Relaxed structures: amorphous Co55B31Cu7Zr7

A learned potential made each cell by melting and quenching, and DFT then relaxed it at 0 K.

A cell of the glass, with its volume free (B31Co54Cu7Zr7), relaxed in r2SCAN:
99
Lattice="9.9294 0 0 0 9.9294 0 0 0 9.9294" pbc="T T T"
Co 9.106 4.643 0.01
Co 8.665 8.111 0.107
B 0.931 3.401 0.204
Co 3.752 8.098 0.176
B 8.477 0.186 0.403
Zr 4.122 1.142 0.416
Co 4.259 4.703 0.53
B 2.167 9.381 0.459
Co 9.393 1.965 0.709
Co 1.318 7.577 0.697
B 5.624 3.09 0.761
Co 7.392 6.25 1.048
B 9.502 6.51 0.998
Co 1.334 5.231 1.106
B 3.057 6.419 1.193
Co 0.111 9.525 1.507
Co 7.685 3.298 1.609
Zr 6.297 8.897 1.619
B 0.104 3.656 1.716
Co 2.124 2.931 1.819
B 4.223 3.254 1.994
Co 2.224 0.497 2.198
Co 5.749 1.812 2.328
Co 5.034 6.639 2.286
Co 3.193 8.341 2.317
Co 8.044 0.809 2.386
B 0.487 1.368 2.405
Co 5.879 4.381 2.39
Co 9.089 5.205 2.491
Co 3.289 4.971 2.624
B 3.599 1.783 2.693
Co 8.49 7.777 2.666
B 1.133 4.4 3
B 7.099 6.116 3.038
Co 9.179 2.662 3.308
Zr 0.934 7.042 3.28
B 4.747 8.195 3.479
Co 4.501 0.296 3.64
B 7.646 4.391 3.613
B 7.892 9.326 3.84
B 6.547 0.541 3.9
Co 9.888 0.146 4.04
Cu 1.706 2.125 4.115
Co 6.858 2.629 4.32
Co 4.228 2.82 4.254
Co 2.293 9.377 4.268
Cu 3.308 6.906 4.407
Co 6.538 7.762 4.413
Co 2.458 4.603 4.589
Co 9.888 4.248 4.697
Zr 5.502 5.127 4.768
Co 8.343 6.009 4.772
Co 9.009 8.202 5.214
Cu 4.393 8.688 5.464
B 1.242 0.708 5.563
Co 7.757 0.327 5.723
Co 0.865 6.079 5.73
Co 5.568 1.057 5.769
Co 9.475 2.127 5.819
Co 3.205 1.023 6.146
B 7.114 6.554 6.279
B 5.359 7.009 6.28
B 9.665 0.081 6.403
Co 4.403 3.299 6.546
Zr 1.639 8.331 6.543
Zr 1.774 3.456 6.628
Cu 3.353 5.775 6.562
B 9.046 6.768 6.68
Co 6.49 8.481 6.945
Zr 7.128 3.032 7.011
Cu 9.334 4.78 7.174
B 4.651 9.635 7.167
Co 5.669 5.373 7.399
Co 1.167 1.041 7.484
Co 8.761 8.558 7.614
B 6.615 0.616 7.653
Co 4.134 7.72 7.732
B 4.882 1.35 7.759
Co 8.641 1.024 8.094
B 3.14 1.9 8.098
Co 7.697 6.392 8.24
B 4.029 4.784 8.347
Co 0.098 2.9 8.433
Co 3.04 9.781 8.414
Co 0.268 6.732 8.568
Co 4.947 3.052 8.789
B 0.965 4.792 8.885
B 2.185 7.99 8.865
Co 2.636 6.041 9.026
Co 0.547 9.303 9.012
Co 5.487 9.37 8.971
B 7.447 9.582 9.035
Co 2.566 3.536 9.08
B 6.9 7.926 9.142
B 8.211 2.889 9.245
Cu 6.738 4.422 9.488
Cu 5.439 6.591 9.561
Co 1.592 1.376 9.805
Co 6.883 1.525 9.856

A cell of the glass, with its volume free (B31Co56Cu7Zr7), relaxed in r2SCAN:
101
Lattice="9.9938 0 0 0 9.9938 0 0 0 9.9938" pbc="T T T"
B 8.439 0.314 0.407
Zr 2.126 7.457 0.432
Zr 7.115 7.917 0.381
Co 9.864 8.904 0.419
Co 6.334 0.31 0.634
Co 1.807 2.082 0.678
Zr 9.711 3.711 0.785
B 1.457 0.104 0.953
Cu 6.221 2.739 0.992
Co 4.406 4.645 1.039
Cu 7.212 5.208 0.95
Co 3.544 9.807 1.201
B 7.835 1.457 1.5
B 2.573 3.87 1.515
Co 4.701 7.348 1.455
B 4.957 0.943 1.843
Co 9.855 1.015 1.956
Co 3.782 2.417 2.17
B 3.379 5.994 2.167
Co 1.484 5.362 2.328
Co 7.996 9.446 2.339
B 2.06 1.101 2.432
Zr 9.506 7.102 2.408
B 5.114 5.694 2.636
Co 1.563 9.113 2.678
Co 8.395 2.797 2.778
B 3.472 8.531 2.816
Co 5.621 9.078 2.849
Co 1.327 2.965 2.868
Co 6.061 3.981 2.924
B 2.181 7.186 2.937
Co 6.398 1.419 3.05
Co 6.702 6.927 2.979
B 9.907 4.304 3.128
Co 8.112 5.01 3.425
Co 3.61 4.468 3.491
Co 3.689 0.49 3.642
Co 4.123 6.946 3.871
B 2.853 2.368 3.957
B 7.649 8.652 4.11
B 2.241 5.802 4.198
Co 8.475 0.8 4.312
Co 9.805 8.922 4.346
Co 1.24 1.004 4.401
Co 4.84 2.643 4.446
B 4.289 8.781 4.518
Co 0.235 5.591 4.583
Co 9.633 2.982 4.762
Co 8.257 6.918 4.874
Co 1.892 7.722 4.881
Cu 7.23 2.842 4.951
Co 1.894 3.872 5.167
Zr 6.031 5.213 5.206
Co 6.042 7.902 5.237
B 8.503 4.788 5.39
B 3.202 9.802 5.431
Zr 5.968 0.389 5.521
B 0.094 7.459 5.737
B 9.819 0.571 5.79
Co 3.418 5.751 5.815
Co 3.09 1.818 5.881
B 3.962 3.766 5.894
B 0.078 4.264 6.275
Co 8.429 8.842 6.311
Co 3.848 8.087 6.398
Co 1.318 5.918 6.622
B 7.205 7.141 6.634
Co 1.604 9.753 6.586
Co 8.239 1.417 6.814
Co 0.706 2.204 6.821
Cu 5.607 2.726 6.874
Co 9.036 6.157 6.979
Co 8.019 3.814 7.088
B 5.317 6.825 7.073
Co 4.819 4.909 7.44
B 9.813 0.15 7.527
Cu 3.97 0.269 7.499
Co 2.605 3.825 7.477
B 2.322 1.586 7.768
Co 6.203 8.533 7.784
B 2.598 8.479 7.997
B 8.243 7.708 8.13
Co 0.482 8.043 8.089
Co 0.142 4.249 8.236
Co 2.964 6.487 8.161
Cu 6.143 0.89 8.295
Co 6.988 6.065 8.259
B 1.023 5.993 8.636
Co 8.224 9.648 8.589
B 1.444 2.799 8.839
B 8.207 4.6 8.941
Co 6.082 4.034 9.029
Co 2.004 0.038 9.066
B 3.895 4.767 9.105
Co 0.01 1.322 9.206
Cu 7.825 2.341 9.168
Co 4.282 8.645 9.235
Zr 4.002 2.255 9.43
Co 5.025 6.425 9.36
Co 9.241 6.326 9.536
Co 2.087 4.597 9.758

A cell of the glass, with its volume free (B31Co54Cu7Zr7), relaxed in r2SCAN:
99
Lattice="9.9196 0 0 0 9.9196 0 0 0 9.9196" pbc="T T T"
Zr 2.181 9.516 0.081
Co 2.066 4.226 0.251
Co 8.627 8.206 0.372
Co 1.861 6.823 0.525
Zr 9.314 1.003 0.795
Cu 7.311 5.787 0.754
Co 9.769 3.658 1.013
Co 4.163 8.164 1.03
Co 7.465 3.165 1.095
B 6.498 8.681 1.078
B 3.895 3.796 1.195
B 4.069 0.446 1.436
Co 5.109 2.195 1.544
Co 6.984 0.659 1.578
Co 2.585 1.863 1.631
B 1.041 5.256 1.625
Co 3.552 5.746 1.858
B 2.501 7.771 2.022
Co 0.615 8.521 2.146
Co 5.666 4.49 2.224
Co 5.69 6.919 2.224
Co 9.312 6.499 2.273
B 1.239 0.479 2.353
Co 7.818 8.487 2.612
B 8.747 3.044 2.708
B 7.457 6.374 2.806
Co 5.375 9.202 2.845
Co 2.447 3.93 2.901
Co 2.913 9.471 2.907
B 4.252 1.072 3.083
Co 0.592 2.2 3.06
B 3.846 7.521 3.13
Co 6.896 2.698 3.208
Co 1.67 6.413 3.193
Co 0.172 4.492 3.333
Cu 8.46 0.772 3.512
B 6.149 0.927 3.604
B 6.166 5.887 3.847
Co 4.614 2.835 3.97
Co 7.894 4.829 4.082
Co 4.197 5.347 4.142
B 0.212 7.695 4.079
Co 2.553 1.612 4.243
Co 0.781 9.738 4.234
B 6.097 4.042 4.557
B 2.213 5.122 4.636
Co 8.156 7.168 4.552
B 8.909 8.974 4.586
Co 5.024 7.6 4.749
Co 8.763 2.721 4.809
Co 2.371 8.022 4.883
Co 4.477 0.138 4.954
B 0.507 1.615 4.997
Co 6.958 9.359 5.012
Co 1.255 3.457 5.172
B 3.24 3.743 5.156
Co 0.511 5.928 5.28
Co 6.494 1.925 5.386
B 9.301 4.403 5.679
Co 6.118 5.716 5.776
B 8.235 5.818 5.919
Co 9.121 0.554 6.067
B 3.737 8.446 6.249
Co 4.051 2.167 6.269
Cu 3.063 6.018 6.323
B 5.632 8.763 6.334
B 5.739 0.57 6.481
Co 7.362 3.858 6.467
Zr 9.898 7.873 6.668
Zr 1.941 0.646 6.765
B 7.971 1.929 6.922
Co 7.287 7.41 6.908
Co 9.821 2.966 7.013
Cu 4.799 4.251 7.164
Co 4.928 7.248 7.347
Cu 2.319 3.7 7.418
Co 9.021 5.314 7.628
Co 4.318 9.819 7.627
Co 5.996 2.018 7.821
Co 2.511 8.007 7.849
B 9.371 1.283 7.989
Cu 1.422 5.828 8.161
Cu 6.668 5.466 8.25
Zr 7.399 9.659 8.269
Co 0.213 9.497 8.49
B 8.218 7.083 8.685
Co 8.151 2.701 8.77
B 0.233 4.051 8.838
B 4.298 8.35 8.984
Co 0.995 2.187 9.097
Zr 3.734 2.216 9.151
B 0.593 7.694 9.208
Zr 4.078 5.786 9.344
Co 6.189 7.61 9.394
B 8.415 4.449 9.548
Co 5.799 3.734 9.592
B 6.568 1.766 9.819
Co 5.283 0.099 9.86
Co 9.652 5.958 9.902

A cell of the glass, with its volume free (B31Co56Cu7Zr7), relaxed in r2SCAN:
101
Lattice="10.0263 0 0 0 10.0263 0 0 0 10.0263" pbc="T T T"
Co 6.824 0.133 0.076
B 7.734 4.194 0.065
B 5.36 6.775 0.436
Co 4.358 0.068 0.717
B 5.686 1.659 0.819
B 2.544 9.15 0.898
Co 2.727 4.031 1.019
B 7.832 8.762 1.116
Co 9.578 7.858 1.184
Co 6.207 3.655 1.329
B 2.523 6.043 1.312
Zr 1.913 1.515 1.351
Co 3.734 7.569 1.365
Co 7.655 1.933 1.488
B 9.646 2.262 1.608
Co 4.623 5.297 1.588
Co 0.605 5.508 1.634
Co 5.888 8.385 1.609
Co 8.759 4.053 1.752
Co 9.365 0.212 1.885
Zr 7.165 6.134 2.043
B 1.13 9.291 1.98
Co 4.419 2.408 2.228
Co 5.969 0.511 2.567
Co 1.621 7.488 2.677
B 2.767 3.372 2.88
Co 0.777 3.525 2.866
B 7.792 0.74 3.118
Co 7.803 8.71 3.11
Co 2.754 5.38 3.216
B 9.935 8.608 3.16
Zr 3.692 9.47 3.227
Cu 9.361 6.622 3.413
Co 4.683 6.822 3.485
Co 9.206 1.983 3.668
B 6.008 8.315 3.71
Co 6.782 2.546 3.809
Co 5.464 4.565 3.807
B 4.896 1.522 3.936
Co 1.142 0.033 4.029
B 9.072 9.966 4.045
Co 2.838 1.903 4.206
Cu 8.47 4.431 4.155
B 1.954 3.914 4.414
B 3.691 3.898 4.408
Cu 2.468 7.802 4.936
Co 9.349 8.319 5.187
Zr 6.558 0.223 5.336
Co 0.352 3.304 5.446
Zr 7.171 6.563 5.413
B 8.464 2.527 5.46
Co 4.831 2.611 5.524
Co 3.859 5.717 5.543
Co 4.913 7.971 5.474
Zr 0.738 5.857 5.566
B 5.515 4.566 5.84
Co 9.282 0.71 5.899
Cu 3.471 9.915 6.021
Cu 1.577 1.327 6.139
Co 2.716 3.653 6.195
B 8.748 4.187 6.225
Co 6.924 3.245 6.465
B 8.485 9.135 6.904
Zr 0.982 8.831 7.146
B 5.603 1.965 7.257
B 1.174 3.057 7.275
B 6.366 4.981 7.335
B 2.924 5.393 7.343
Co 3.034 7.439 7.344
B 4.658 8.769 7.282
Co 3.516 1.845 7.523
Co 9.205 2.543 7.537
B 10.009 4.436 7.474
Co 5.136 6.535 7.47
Co 8.908 7.15 7.543
Co 6.659 8.471 7.558
Co 7.446 0.879 7.743
Co 4.641 4.015 7.75
B 9.449 0.556 7.89
B 7.094 6.434 7.962
Co 8.128 4.677 8.081
Co 1.055 5.979 8.201
Co 5.231 0.375 8.37
Cu 1.277 1.533 8.606
Co 2.373 3.82 8.652
Co 2.932 9.795 8.843
Co 6.623 2.668 9.061
Co 8.714 9.124 9.052
B 0.029 7.603 9.163
Co 4.682 8.186 9.226
Co 3.605 5.881 9.323
Co 6.119 5.212 9.425
Co 4.02 2.229 9.701
Co 0.136 3.723 9.678
Co 7.113 7.522 9.687
Co 9.121 1.435 9.762
B 4.493 4.109 9.908
B 1.619 5.282 9.947
Cu 9.012 5.913 9.891
Co 0.785 9.578 9.913
Co 1.805 7.443 9.998
